Relaxed structures: K5AgO2Po

In K5AgO2Po, every Ag atom was replaced by Li or Na. Each began in the structure of K5AgO2Po, and the atoms and the lattice relaxed within its symmetry.

K5AgO2Po (P4/mmm), relaxed in r2SCAN (our DFT code):
{"group": "P4/mmm", "cell": {"a": 5.409, "c": 9.385}, "sites": [["Ag", "1b", 0, 0, 0.5], ["K", "1a", 0, 0, 0], ["K", "4i", 0, 0.5, 0.2605], ["O", "2g", 0, 0, 0.2857], ["Po", "1c", 0.5, 0.5, 0]]}

K5AgO2Po (P4/mmm), relaxed in optB88-vdW (VASP):
{"group": "P4/mmm", "cell": {"a": 5.395, "c": 9.388}, "sites": [["Ag", "1b", 0, 0, 0.5], ["K", "1a", 0, 0, 0], ["K", "4i", 0, 0.5, 0.2603], ["O", "2g", 0, 0, 0.2843], ["Po", "1c", 0.5, 0.5, 0]]}

K5AgO2Po (P4/mmm), relaxed in r2SCAN+D3(BJ)-ATM (our DFT code):
{"group": "P4/mmm", "cell": {"a": 5.372, "c": 9.329}, "sites": [["Ag", "1b", 0, 0, 0.5], ["K", "1a", 0, 0, 0], ["K", "4i", 0, 0.5, 0.2609], ["O", "2g", 0, 0, 0.285], ["Po", "1c", 0.5, 0.5, 0]]}

K5AgO2Po (P4/mmm), relaxed in LDA (CP2K):
{"group": "P4/mmm", "cell": {"a": 5.27, "c": 9.128}, "sites": [["Ag", "1b", 0, 0, 0.5], ["K", "1a", 0, 0, 0], ["K", "4i", 0, 0.5, 0.2613], ["O", "2g", 0, 0, 0.2825], ["Po", "1c", 0.5, 0.5, 0]]}

K5LiO2Po (P4/mmm), relaxed in PBEsol (our DFT code):
{"group": "P4/mmm", "cell": {"a": 5.298, "c": 9.24}, "sites": [["K", "1a", 0, 0, 0], ["K", "4i", 0, 0.5, 0.2622], ["Li", "1b", 0, 0, 0.5], ["O", "2g", 0, 0, 0.3081], ["Po", "1c", 0.5, 0.5, 0]]}

K5LiO2Po (P4/mmm), relaxed in r2SCAN+D3(BJ)-ATM (our DFT code):
{"group": "P4/mmm", "cell": {"a": 5.309, "c": 9.21}, "sites": [["K", "1a", 0, 0, 0], ["K", "4i", 0, 0.5, 0.263], ["Li", "1b", 0, 0, 0.5], ["O", "2g", 0, 0, 0.3086], ["Po", "1c", 0.5, 0.5, 0]]}

K5NaO2Po (P4/mmm), relaxed in PBEsol (our DFT code):
{"group": "P4/mmm", "cell": {"a": 5.282, "c": 10.118}, "sites": [["K", "1a", 0, 0, 0], ["K", "4i", 0, 0.5, 0.2403], ["Na", "1b", 0, 0, 0.5], ["O", "2g", 0, 0, 0.2852], ["Po", "1c", 0.5, 0.5, 0]]}

K5NaO2Po (P4/mmm), relaxed in optB88-vdW (VASP):
{"group": "P4/mmm", "cell": {"a": 5.317, "c": 10.138}, "sites": [["K", "1a", 0, 0, 0], ["K", "4i", 0, 0.5, 0.2407], ["Na", "1b", 0, 0, 0.5], ["O", "2g", 0, 0, 0.2851], ["Po", "1c", 0.5, 0.5, 0]]}

K5NaO2Po (P4/mmm), relaxed in r2SCAN+D3(BJ)-ATM (our DFT code):
{"group": "P4/mmm", "cell": {"a": 5.29, "c": 10.101}, "sites": [["K", "1a", 0, 0, 0], ["K", "4i", 0, 0.5, 0.2408], ["Na", "1b", 0, 0, 0.5], ["O", "2g", 0, 0, 0.2861], ["Po", "1c", 0.5, 0.5, 0]]}

K5NaO2Po (P4/mmm), relaxed in LDA (CP2K):
{"group": "P4/mmm", "cell": {"a": 5.186, "c": 9.885}, "sites": [["K", "1a", 0, 0, 0], ["K", "4i", 0, 0.5, 0.2402], ["Na", "1b", 0, 0, 0.5], ["O", "2g", 0, 0, 0.2821], ["Po", "1c", 0.5, 0.5, 0]]}
